Relaxed structures: amorphous Bi39Ta33Hf28 oxide

A learned potential made each cell by melting and quenching, and DFT then relaxed it at 0 K.

A cell of the glass, with its volume free (Bi13Hf9O65Ta11), relaxed in r2SCAN+rVV10:
98
Lattice="11.1733 0 0 0 11.1733 0 0 0 11.1733" pbc="T T T"
O 3.086 5.642 0.032
Bi 3.261 7.789 0.048
O 9.765 4.052 0.092
O 8.443 6.857 0.058
O 4.537 3.15 0.332
O 6.076 5.127 0.478
Bi 0.313 2.466 0.649
Hf 0.596 9.977 0.682
O 9.843 9.336 0.827
O 2.656 10.05 1.235
Ta 4.172 4.891 1.339
O 2.136 1.731 1.548
Bi 5.676 10.318 1.533
O 7.186 0.679 1.769
O 4.546 1.014 1.833
O 10.074 1.272 1.774
Bi 9.464 5.054 1.951
O 4.533 6.548 2.141
O 8.061 3.416 2.386
O 2.73 4.147 2.442
O 0.079 3.995 2.508
O 6.688 8.723 2.679
O 0.554 10.048 2.66
Ta 8.567 1.279 2.874
O 5.151 3.734 2.969
Hf 3.547 2.276 3.054
Ta 2.497 9.892 3.178
O 2.614 8.004 3.331
O 4.485 9.985 3.48
O 6.932 6.172 3.694
O 8.689 10.724 3.7
Bi 8.426 8.535 3.763
Hf 6.823 4.239 3.906
O 2.42 0.491 3.986
Bi 5.177 7.481 3.973
Ta 1.285 4.442 4.051
O 11.099 6.187 4.202
O 7.286 1.938 4.381
O 9.772 1.975 4.501
O 2.134 2.821 4.559
O 8.975 4.573 4.626
O 2.501 5.725 4.582
Bi 10.904 10.897 4.834
O 4.452 1.816 4.926
Hf 1.523 7.446 5.036
O 1.386 9.455 4.962
Bi 5.88 0.269 5.217
O 7.257 8.813 5.494
Ta 8.654 2.78 5.799
O 0.448 4.212 5.8
Hf 2.582 1.252 5.906
O 6.893 3.778 5.935
Ta 10.15 5.567 5.904
O 4.875 5.891 5.957
O 9.869 9.737 6.366
O 2.935 7.857 6.462
O 0.78 0.709 6.566
O 0.354 6.839 6.62
O 8.924 6.839 6.587
O 3.638 10.793 6.585
O 8.508 1.404 7.025
O 5.856 1.333 7.083
O 9.4 4.079 7.117
Bi 5.121 3.479 7.215
Hf 8.393 8.71 7.176
O 2.763 2.509 7.459
Ta 4.107 6.503 7.508
O 2.748 5.156 7.843
O 4.981 8.385 7.758
Ta 3.165 9.399 7.792
O 7.276 10.343 8.014
O 1.308 9.618 8.194
Bi 10.907 0.17 8.434
Ta 1.59 3.694 8.504
Ta 7.103 1.091 8.597
O 0.027 2.445 8.636
O 5.367 5.662 8.667
Bi 0.598 7.449 8.851
O 7.458 7.887 8.946
O 6.084 2.768 9.039
O 0.126 4.965 8.952
O 2.846 7.573 8.992
O 9.811 8.92 9.032
Hf 9.597 3.772 9.23
Hf 5.915 9.417 9.373
O 3.909 10.022 9.421
O 8.577 1.912 9.55
O 7.843 4.666 9.528
O 6.002 0.326 9.943
O 2.221 3.164 10.117
Hf 6.731 6.261 10.056
O 0.634 0.329 10.547
O 5.408 7.821 10.564
Ta 8.816 8.593 10.655
O 7.343 9.65 10.918
O 0.998 8.252 10.967
Bi 3.45 1.323 11.055
Bi 6.745 3.105 11.16

A cell of the glass, with its volume free (Bi13Hf10O67Ta11), relaxed in r2SCAN+rVV10:
101
Lattice="11.4129 0 0 0 11.4129 0 0 0 11.4129" pbc="T T T"
O 10.032 7.382 0.324
Hf 2.323 0.583 0.427
O 4.515 4.662 0.65
Ta 7.687 11.154 0.569
O 2.93 10.212 0.842
O 6.134 6.963 0.935
Bi 5.345 2.507 1.076
O 3.467 7.169 1.2
Hf 1.877 8.534 1.212
O 9.291 0.288 1.329
O 7.61 9.309 1.283
O 6.188 0.288 1.512
O 3.319 1.997 1.628
O 7.465 4.5 1.616
Bi 5.419 9.012 1.557
Bi 9.282 3.473 1.713
O 0.105 9.328 1.816
O 1.069 0.808 2.026
O 10.421 5.222 2.226
O 1.009 6.91 2.266
Hf 10.45 7.409 2.299
Bi 2.831 5.317 2.387
Hf 6.757 6.025 2.632
Bi 10.755 11.024 2.902
O 0.978 3.382 3.072
O 8.447 7.049 3.074
O 5.885 2.772 3.19
O 4.781 5.594 3.306
Hf 2.237 1.732 3.446
O 6.215 8.071 3.444
O 2.901 9 3.509
O 9.901 8.954 3.64
O 3.908 0.495 3.852
Ta 11.394 4.838 3.902
O 3.413 3.424 4.069
O 9.712 3.849 4.253
O 7.65 10.338 4.341
O 10.679 6.556 4.436
Ta 8.096 8.581 4.414
O 1.38 11.346 4.409
O 1.803 5.53 4.511
Ta 5.25 3.917 4.58
O 6.825 5.142 4.556
Ta 3.278 10.39 4.69
O 9.06 1.374 5.02
Bi 7.027 0.927 5.079
Bi 4.825 7.543 5.223
Bi 0.091 8.248 5.53
O 4.836 9.691 5.5
O 1.95 1.977 5.593
O 0.222 3.959 5.687
Hf 2.271 4.001 5.8
O 6.954 7.665 5.824
O 10.954 10.452 5.902
O 5.515 2.704 5.968
Ta 9.869 2.939 5.976
O 4.138 4.989 6.003
O 9.356 8.391 6.043
O 8.007 3.393 6.25
Bi 8.119 5.757 6.253
Ta 0.987 0.316 6.394
O 2.568 10.641 6.545
O 10.896 1.588 6.919
O 6.385 5.184 7.349
O 9.921 4.271 7.436
O 7.055 1.212 7.455
O 4.281 7.374 7.492
Hf 9.939 9.715 7.733
O 7.922 9.964 7.722
Hf 6.687 3.217 7.82
O 2.414 4.433 7.778
O 11.331 8.064 7.75
Hf 4.389 5.396 8.069
O 0.323 10.77 8.137
O 1.668 1.37 8.174
Bi 3.898 1.186 8.383
O 4.833 3.341 8.636
Bi 5.601 8.625 8.723
O 5.461 10.896 8.785
O 9.477 0.259 8.909
Ta 7.404 11.379 8.89
Ta 11.28 1.014 9.096
O 8.027 3.582 9.209
O 11.12 2.906 9.339
O 9.255 6.298 9.294
Ta 9.712 4.439 9.388
O 0.232 5.471 9.566
O 5.729 6.144 9.605
O 9.752 8.908 9.602
Bi 1.747 4.058 9.747
Hf 11.2 7.449 9.715
O 3.204 5.777 9.849
O 7.407 9.995 10.347
O 3.577 1.32 10.427
O 7.409 1.056 10.537
O 4.715 8.36 10.644
O 0.642 0.602 10.72
Bi 8.202 7.811 10.749
O 1.253 8.112 10.816
Ta 4.595 6.336 11.101
O 9.763 4.144 11.237

A cell of the glass, with its volume free (Bi13Hf9O65Ta11), relaxed in r2SCAN+rVV10:
98
Lattice="11.1154 0 0 0 11.1154 0 0 0 11.1154" pbc="T T T"
O 9.226 6.21 0.093
O 2.754 6.96 0.148
O 3.096 4.007 0.23
O 5.92 4.857 0.189
O 0.539 2.455 0.276
O 5.185 7.421 0.289
Bi 9.463 3.554 0.392
Bi 0.545 6.637 0.436
Ta 4.201 5.658 0.45
O 5.239 1.562 0.679
Hf 7.208 6.337 0.815
O 8.062 8.358 0.925
O 8.648 11.032 0.884
Ta 1.756 3.418 1.403
O 11.012 4.496 1.585
O 8.061 4.65 1.887
O 9.054 2.285 2.086
Ta 8.871 9.739 2.113
O 2.281 8.832 2.168
O 2.791 2.183 2.276
O 4.347 5.768 2.298
O 10.556 8.789 2.293
O 0.708 0.242 2.419
Bi 4.355 8.576 2.495
Hf 4.791 1.671 2.642
O 1.985 4.812 2.735
O 5.853 3.483 2.782
O 6.66 6.736 2.925
O 4.574 10.82 3.007
Bi 9.778 5.929 3.08
Ta 0.983 9.717 3.153
Ta 7.748 3.015 3.29
O 7.394 9.63 3.326
O 6.843 1.286 3.431
O 9.508 11.022 3.603
Bi 10.81 1.688 3.793
Hf 5.478 5.182 3.894
O 9.57 4.049 3.967
O 3.095 6.992 4.26
O 0.31 6.101 4.523
O 2.299 10.592 4.462
O 4.227 1.857 4.645
Ta 2.017 5.332 4.555
O 4.702 8.821 4.687
O 7.111 4.268 4.799
O 3.898 4.393 4.813
Bi 7.071 7.951 4.758
O 0.38 9.117 4.919
Hf 7.937 0.146 4.957
O 8.654 2.109 4.975
O 8.72 6.44 5.075
Hf 4.238 10.933 5.111
O 1.687 3.595 5.357
O 5.393 6.422 5.621
O 0.139 0.894 5.744
O 6.121 10.779 5.718
O 8.612 9.415 5.768
Bi 8.92 4.261 6.038
Ta 3.825 7.629 6.015
Ta 3.417 2.992 6.197
Hf 1.221 10.499 6.215
Bi 10.238 7.705 6.33
O 2.52 6.208 6.476
O 3.32 9.491 6.69
O 3.499 1.058 6.788
O 8.11 0.432 7.164
O 4.764 3.715 7.226
O 11.062 5.696 7.44
O 0.11 9.32 7.574
Bi 7.17 9.536 7.625
O 4.768 7.507 7.738
O 7.435 3.414 7.753
O 2.236 3.786 7.84
O 8.677 7.732 7.929
Bi 5.855 5.576 8.073
O 1.726 11.044 8.141
Ta 1.565 5.557 8.261
Ta 8.074 1.839 8.455
O 9.84 2.304 8.62
Hf 3.809 11.004 8.584
O 2.042 7.454 8.731
O 5.71 0.89 8.843
Bi 0.889 1.791 9.296
Ta 0.895 9.523 9.312
O 5.097 9.55 9.268
O 4.158 5.727 9.425
Hf 3.91 7.912 9.647
O 8.089 9.831 9.57
O 3.196 1.39 9.774
O 7.118 6.772 9.864
Hf 8.769 7.882 9.928
O 2.725 9.619 9.938
Bi 4.926 2.637 9.985
O 0.857 5.211 10.02
O 0.129 10.979 10.124
O 10.847 8.199 10.175
O 7.623 1.775 10.302
Bi 6.701 10.964 10.902

A cell of the glass, with its volume free (Bi13Hf9O65Ta11), relaxed in r2SCAN+rVV10:
98
Lattice="11.2534 0 0 0 11.2534 0 0 0 11.2534" pbc="T T T"
O 3.641 1.205 0.314
O 6.247 9.763 0.298
O 5.184 7.17 0.372
Ta 8.981 5.921 0.555
O 2.564 6.261 0.726
O 1.709 3.304 0.788
O 8.967 3.95 0.89
Ta 8.511 9.617 0.853
O 10.342 9.635 1.012
Bi 10.528 1.993 1.111
O 10.799 6.04 1.114
O 8.353 7.66 1.104
Hf 1.008 10.317 1.435
O 6.071 1.153 1.5
Ta 3.923 6.823 1.866
O 4.072 8.78 1.879
Ta 4.256 1 2.19
Bi 1.001 5.008 2.249
O 8.094 5.561 2.378
O 0.092 0.609 2.537
O 8.82 1.832 2.474
O 2.61 11.246 2.46
O 4.915 5.401 2.568
O 7.943 10.032 2.641
O 10.786 3.491 2.717
O 1.044 9.012 2.894
Ta 8.638 3.754 2.95
O 4.012 2.599 3.07
O 6.844 3.244 3.268
Bi 7.025 7.228 3.352
O 2.894 7.084 3.473
O 5.054 11.153 3.546
Bi 7.134 0.614 3.63
Bi 2.833 9.41 3.972
Hf 5.133 4.023 4.145
O 9.062 7.487 4.162
Bi 1.274 1.535 4.318
Bi 9.644 9.589 4.375
O 0.491 5.819 4.479
O 9.06 4.372 4.677
O 6.416 5.611 4.727
O 3.322 4.58 5.046
O 1.18 10.802 5.114
Hf 2.313 6.318 5.263
O 7.855 10.409 5.296
O 6.67 8.111 5.405
Bi 9.96 6.026 5.566
O 11.134 2.605 5.672
O 1.922 8.352 5.834
O 3.065 1.402 5.906
O 5.698 3.191 5.899
O 4.192 7.069 5.854
O 10.315 8.955 6.369
Hf 6.021 6.47 6.51
Hf 6.303 9.699 6.561
O 5.754 0.443 6.734
O 8.319 1.833 6.739
O 4.092 9.861 6.678
Hf 0.805 9.831 6.899
O 11.019 0.506 7.219
Ta 10.071 2.219 7.157
Ta 3.789 0.514 7.288
O 2.249 6.084 7.299
Bi 3.134 4.07 7.427
Hf 6.421 2.264 7.46
Hf 3.495 8.023 7.502
O 7.887 6.266 7.558
O 9.838 4.134 7.739
O 4.97 5.165 7.726
O 5.631 8.058 7.767
O 7.639 10.027 8.06
O 2.109 11.146 8.108
O 4.426 2.048 8.26
O 1.666 8.562 8.278
Bi 9.368 8.626 8.478
O 7.244 3.658 8.727
Ta 8.533 5.06 8.805
O 10.94 10.01 8.959
O 10.433 1.96 9.127
Ta 0.528 0.618 9.203
O 6.686 1.172 9.421
O 1.873 2.07 9.42
O 5.009 10.21 9.421
O 3.642 7.588 9.597
O 3.076 4.473 9.67
Ta 6.855 10.565 9.838
O 9.747 6.135 9.902
Bi 5.097 5.478 10.022
Bi 1.542 7.559 10.21
O 8.185 9.034 10.212
O 7.501 5.411 10.533
Ta 2.966 2.829 10.763
O 0.573 0.312 11.034
O 4.943 3.452 11.057
Hf 4.419 8.998 11.069
O 8.219 0.089 11.206
Bi 6.905 2.443 11.243
O 2.275 9.305 11.252

A cell of the glass, with its volume free (Bi13Hf10O67Ta11), relaxed in r2SCAN+rVV10:
101
Lattice="11.1267 0 0 0 11.1267 0 0 0 11.1267" pbc="T T T"
O 1.25 10.114 0.02
O 4.875 1.117 0.319
Bi 0.833 6.055 0.366
O 5.4 3.57 0.486
O 7.999 2.353 0.614
O 6.483 6.927 0.665
O 8.832 7.936 0.784
O 4.525 9.362 0.783
Hf 3.511 2.6 0.875
Hf 2.565 8.871 0.938
Ta 4.845 5.639 1.112
O 2.995 6.762 1.158
Ta 8.129 6.001 1.331
O 0.565 7.975 1.336
O 10.636 3.506 1.46
O 6.721 10.556 1.585
O 10.145 6.085 1.825
Ta 4.855 11.017 1.838
O 10.501 9.963 1.967
O 2.884 10.794 2.044
O 3.707 4.374 2.115
O 6.496 5.112 2.118
Bi 6.782 2.96 2.341
Bi 8.8 0.084 2.413
O 2.105 2.406 2.356
O 8.612 4.365 2.574
O 4.71 1.69 2.804
Hf 10.023 8.086 2.822
O 1.304 5.437 2.941
O 4.726 6.735 2.864
O 2.437 8.487 3.094
Ta 2.805 6.699 3.229
O 8.147 6.921 3.187
Bi 1.415 0.622 3.277
Bi 6.418 8.423 3.265
O 8.415 9.373 3.349
Ta 10.434 4.6 3.356
O 5.133 10.474 3.788
Bi 2.557 3.647 4.069
O 0.387 3.27 4.17
O 7.064 1.614 4.27
O 10.505 6.463 4.287
O 9.649 0.431 4.635
O 10.796 8.901 4.578
O 2.762 1.506 4.794
Bi 7.392 5.362 4.839
Hf 5.12 1.112 4.92
O 9.245 4.262 4.915
O 3.175 6.587 5.047
O 6.184 7.817 5.339
O 4.878 3.039 5.669
Bi 3.956 8.57 5.772
O 0.92 0.122 6.033
Bi 8.279 1.945 5.998
Ta 10.223 7.411 5.955
Ta 10.354 10.405 5.961
O 8.922 8.992 6.228
O 8.445 6.581 6.333
O 4.019 0.213 6.461
O 6.483 0.744 6.61
O 7.021 4.063 6.7
Hf 2.31 1.212 6.94
O 0.149 8.788 7.031
O 11.062 6.306 7.165
Hf 7.294 8.289 7.226
O 9.447 0.34 7.297
Ta 5.122 3.774 7.449
O 5.408 8.986 7.425
O 2.898 3.229 7.479
O 2.88 7.913 7.483
O 4.558 5.515 7.561
Bi 5.228 11.088 8.308
O 0.94 1.965 8.42
Hf 1.11 7.565 8.403
Bi 8.216 5.093 8.471
O 7.081 6.903 8.633
O 2.465 11.069 8.551
O 5.01 2.221 8.679
O 7.919 9.566 8.701
O 1.821 5.65 8.755
Ta 1.695 3.816 8.966
Bi 4.369 7.205 9.033
O 6.399 4.174 9.075
Hf 8.919 0.339 9.283
O 8.509 2.484 9.286
O 10.742 10.307 9.328
Ta 1.135 0.456 9.827
O 6.928 0.525 9.76
O 11.011 4 9.791
O 10.875 7.449 9.967
O 2.389 7.985 10.105
Hf 6.503 2.472 10.182
O 2.685 3.751 10.491
O 4.446 5.646 10.451
O 10.48 1.361 10.569
O 8.612 4.892 10.931
Bi 7.09 9.135 10.851
O 2.167 1.391 11.014
Ta 9.771 3.103 10.985
Hf 10.524 9.166 11.062
O 8.856 10.409 11.107

A cell of the glass, with its volume free (Bi13Hf9O65Ta11), relaxed in r2SCAN+rVV10:
98
Lattice="11.2304 0 0 0 11.2304 0 0 0 11.2304" pbc="T T T"
O 10.584 3.017 0.027
O 6.197 7.381 0.043
O 3.978 10.513 0.031
O 2.057 1.175 0.189
Ta 8.952 1.922 0.303
Ta 4.811 8.753 0.431
O 7.586 3.132 0.744
O 8.31 0.208 0.809
O 5.088 4.57 0.844
O 2.45 3.982 1.048
O 10.91 9.571 0.986
Bi 1.212 7.839 1.423
Hf 0.761 0.105 1.503
O 4.372 1.977 1.527
O 3.622 7.922 1.549
O 10.502 6.357 1.571
O 6.045 9.698 1.604
O 7.7 5.475 1.886
O 8.167 8.125 2.133
Ta 3.971 3.851 2.212
O 0.463 1.876 2.393
Bi 0.792 4.139 2.446
O 9.155 2.34 2.648
Ta 9.048 6.564 2.679
O 2.117 10.587 2.716
O 1.783 6.151 2.823
Bi 7.933 10.37 2.832
O 10.41 10.966 2.935
Bi 7.426 3.521 3.221
O 4.397 5.318 3.437
Bi 4.76 0.761 3.529
O 6.86 1.08 3.598
O 2.489 3.53 3.633
Ta 10.357 1.361 3.836
O 4.842 2.885 3.852
Bi 3.229 7.145 3.95
O 8.924 5.106 4.123
O 9.686 7.68 4.128
O 1.121 8.399 4.13
O 0.843 1.039 4.823
O 10.649 3.083 4.938
O 6.976 10.033 4.945
Bi 1.933 10.372 4.902
O 9.207 0.614 5.219
Hf 3.777 4.197 5.284
Ta 10.979 8.038 5.502
O 7.862 3.016 5.553
O 2.736 5.886 5.581
O 5.092 0.807 5.719
Bi 7.421 8.095 5.689
Hf 7.228 0.941 5.793
O 10.77 5.983 5.827
O 11.216 9.98 5.775
Ta 9.539 4.443 5.934
O 5.646 4.99 5.873
Hf 0.736 2.26 6.437
O 2.076 3.736 6.463
O 9.341 8.609 6.593
O 1.228 7.674 6.655
O 2.475 1.065 6.85
O 4.5 3.165 6.958
Ta 6.472 3.981 7.237
O 8.207 4.962 7.19
Hf 1.242 5.533 7.166
O 10.829 3.92 7.281
O 6.193 8.141 7.335
Hf 9.904 10.598 7.309
O 7.885 11.043 7.305
Ta 4.191 1.365 7.462
O 10.862 1.105 7.631
O 6.609 1.995 7.612
O 3.176 9.378 7.581
O 5.233 11.142 8.195
O 2.768 6.398 8.319
Hf 4.962 9.144 8.426
O 0.181 9.663 8.418
O 0.187 6.706 8.538
Hf 1.87 8.268 8.58
O 5.969 4.577 8.89
Hf 7.172 0.365 9.172
O 1.33 4.322 9.247
O 3.551 1.829 9.294
O 9.067 10.325 9.337
O 8.503 1.806 9.745
Bi 0.747 2.063 9.869
O 3.965 8.199 9.919
O 6.333 9.762 9.911
Bi 3.015 5.259 10.129
Bi 10.691 5.761 10.2
Ta 10.735 9.657 10.274
O 9.855 7.889 10.413
O 1.354 8.97 10.442
O 5.855 1.234 10.489
O 10.843 0.387 10.86
Ta 4.081 1.111 11.032
Bi 6.85 5.08 11.069
O 1.359 6.289 11.088
Bi 7.876 8.835 11.204
